Relaxed crystal structures

Ta5B6 (Cmmm), relaxed in PBEsol:
{"group": "Cmmm", "cell": {"a": 3.132, "b": 22.583, "c": 3.273}, "sites": [["Ta", "2a", 0, 0, 0], ["Ta", "4i", 0, 0.3855, 0], ["Ta", "4j", 0, 0.1943, 0.5], ["B", "4i", 0, 0.2733, 0], ["B", "4j", 0, 0.0825, 0.5], ["B", "4j", 0, 0.4603, 0.5]]}
